Relaxed surfaces of HgV2O6 (C2/m)

Miller indices refer to the conventional cell with roughly a = 9.6 Å, b = 3.6 Å, c = 6.7 Å, beta = 107.2°. A slab's termination, or an adsorbate's site, needn't be the most stable one. Unless it was free, the lattice is the bulk crystal's, which may come from another functional.

A (201) slab with NH3 added as an adsorbate (H3Hg4NO24V8), relaxed in r2SCAN+U with the first 14 atoms held:
40
Lattice="7.2071 0 0 -1.8018 9.2631 0 0 0 21.2331" pbc="T T F"
O -0.006 2.733 5.67
O 3.606 2.735 5.671
O 0 7.732 6.904
O 3.604 7.732 6.907
V -0.002 2.401 7.203
V 3.602 2.401 7.204
O -0.004 0.396 7.501
O 3.601 0.396 7.5
O 1.799 1.895 7.549
Hg -0.004 5.824 7.513
Hg 3.6 5.824 7.515
O 5.402 1.896 7.557
V -0.006 9.195 7.817
V 3.598 9.195 7.82
O -0.01 3.916 8.075
O 3.594 3.919 8.074
O 5.411 6.308 9.346
O -0.021 8.803 9.382
O 3.613 8.793 9.382
O 1.79 6.281 9.472
O 3.627 1.958 10.405
O -0.029 1.873 10.581
V 5.403 5.893 10.907
O 1.782 3.885 11.009
Hg 3.604 0.089 11.094
O 5.405 3.92 11.068
V 1.79 5.939 11.057
O 3.613 5.422 11.242
Hg 5.387 9.24 11.203
O -0.025 5.438 11.269
V 0.004 3.407 11.415
V 3.577 3.416 11.358
O 1.794 7.504 11.827
O 5.382 7.348 11.86
O 3.554 2.991 12.881
O 0.027 3.082 12.96
N 1.834 5.442 13.419
H 1.95 4.476 13.706
H 0.97 5.786 13.821
H 2.592 5.983 13.818
